Relaxed point defects in Ta4WC4 (Pnma)

Each is one defect in a periodic cell, named by the atoms that it adds and removes. Nearby atoms may have rearranged, and its site needn't be the most stable one. Unless it was free, the lattice is the bulk crystal's, which may come from another functional.

O in place of one C atom (C63OTa64W16), relaxed in r2SCAN:
144
Lattice="0 6.2205 -5.4095 0 0 -10.8189 -25.1872 0 -21.6379" pbc="T T T"
Ta -23.911 3.91 -34.752
C -25.183 2.321 -33.791
C -22.553 3.882 -32.919
Ta -23.805 2.421 -32.061
C -19.994 5.443 -31.959
Ta -23.913 5.456 -31.976
Ta -21.317 3.89 -31.097
C -22.61 2.326 -30.211
C -22.603 5.447 -30.201
W -18.899 5.439 -30.109
Ta -23.911 3.866 -29.343
C -17.778 3.886 -29.256
Ta -23.792 0.778 -29.199
Ta -21.278 2.368 -28.414
Ta -16.442 5.443 -28.412
C -25.183 5.454 -28.381
Ta -21.265 5.453 -28.433
C -22.55 0.778 -27.509
C -22.553 3.893 -27.51
W -18.875 0.778 -27.409
W -18.874 3.886 -27.403
Ta -23.805 5.355 -26.652
Ta -23.913 2.319 -26.567
C -19.993 5.443 -26.551
Ta -13.897 5.445 -26.6
C -19.994 2.332 -26.55
Ta -21.348 0.778 -25.738
Ta -21.317 3.885 -25.688
Ta -16.492 3.886 -25.711
C -22.603 2.328 -24.791
C -15.226 2.333 -24.8
C -22.61 5.45 -24.802
C -15.226 5.443 -24.801
Ta -11.293 5.445 -24.805
W -18.899 2.336 -24.7
W -18.901 5.443 -24.703
Ta -23.889 0.778 -23.878
Ta -13.893 3.888 -23.878
C -17.78 0.778 -23.848
C -17.778 3.889 -23.846
Ta -21.265 2.323 -23.024
Ta -16.442 2.333 -23.002
C -12.591 2.333 -22.988
Ta -21.278 5.408 -23.004
Ta -16.443 5.443 -23.001
C -12.59 5.443 -22.986
Ta -8.694 5.444 -22.968
C -22.559 0.778 -22.101
C -15.176 0.778 -22.085
C -15.175 3.887 -22.085
Ta -11.288 3.888 -22.08
W -18.883 0.778 -22.003
W -18.874 3.89 -21.993
Ta -13.897 2.33 -21.191
C -10.01 2.333 -21.186
Ta -13.901 5.442 -21.192
C -10.011 5.442 -21.185
C -19.993 2.333 -21.142
Ta -21.355 0.778 -20.306
Ta -16.492 0.778 -20.299
C -12.595 0.778 -20.283
Ta -16.492 3.89 -20.302
C -12.596 3.889 -20.284
Ta -8.745 3.89 -20.268
C -15.226 2.332 -19.392
Ta -11.293 2.331 -19.395
C -15.226 5.443 -19.391
Ta -11.291 5.442 -19.393
C -7.406 5.441 -19.425
W -18.901 2.333 -19.293
W -6.289 3.882 -18.569
Ta -13.891 0.778 -18.469
C -9.96 0.778 -18.471
Ta -13.893 3.888 -18.469
C -9.959 3.888 -18.47
C -17.781 0.778 -18.437
Ta -16.443 2.332 -17.592
C -12.59 2.333 -17.577
Ta -8.694 2.332 -17.559
C -12.591 5.443 -17.578
Ta -8.691 5.447 -17.559
Ta -3.852 5.421 -17.571
C -15.174 0.778 -16.677
Ta -11.284 0.778 -16.668
C -15.175 3.889 -16.676
Ta -11.288 3.888 -16.671
C -5.198 3.88 -16.723
W -6.309 2.329 -15.866
W -6.307 5.447 -15.86
Ta -13.901 2.333 -15.783
C -10.011 2.334 -15.776
C -10.01 5.443 -15.777
C -2.623 5.451 -15.775
Ta -16.494 0.778 -14.893
C -12.596 0.778 -14.874
Ta -8.744 0.778 -14.86
C -12.596 3.887 -14.875
Ta -8.745 3.886 -14.859
Ta -3.919 3.897 -14.875
Ta -11.291 2.333 -13.983
C -7.406 2.334 -14.016
C -7.41 5.443 -14.015
Ta -1.398 5.347 -13.925
W -6.289 3.894 -13.16
Ta -13.893 0.778 -13.06
C -9.96 0.778 -13.061
W -6.294 0.778 -13.15
C -2.604 0.778 -13.083
C -9.959 3.887 -13.06
C -2.59 3.876 -13.07
Ta -3.852 2.354 -12.162
Ta -3.868 5.451 -12.156
C -0.001 5.457 -12.205
Ta -8.691 2.328 -12.15
Ta -1.378 0.778 -11.377
Ta -11.288 0.778 -11.261
C -5.183 0.778 -11.314
C -5.198 3.895 -11.314
Ta -1.273 3.876 -11.256
W -6.307 2.328 -10.45
W -6.309 5.447 -10.457
C -2.623 2.325 -10.365
C -2.644 5.443 -10.362
Ta -8.743 0.778 -9.451
O -0.005 0.778 -9.476
Ta -3.919 3.879 -9.466
C -0.007 3.855 -9.471
Ta -3.885 0.778 -9.449
C -7.41 2.332 -8.606
Ta -1.28 5.465 -8.577
Ta -1.398 2.429 -8.516
W -6.287 0.778 -7.755
C -2.571 0.778 -7.68
C -2.59 3.9 -7.66
C -0.001 2.319 -6.796
Ta -3.868 2.325 -6.746
C -5.191 0.778 -5.894
Ta -1.297 0.778 -5.902
Ta -1.273 3.9 -5.846
C -2.644 2.332 -4.952
C -0.003 0.778 -4.062
C -0.007 3.921 -4.061
Ta -3.891 0.778 -4.025
Ta -1.28 2.311 -3.167
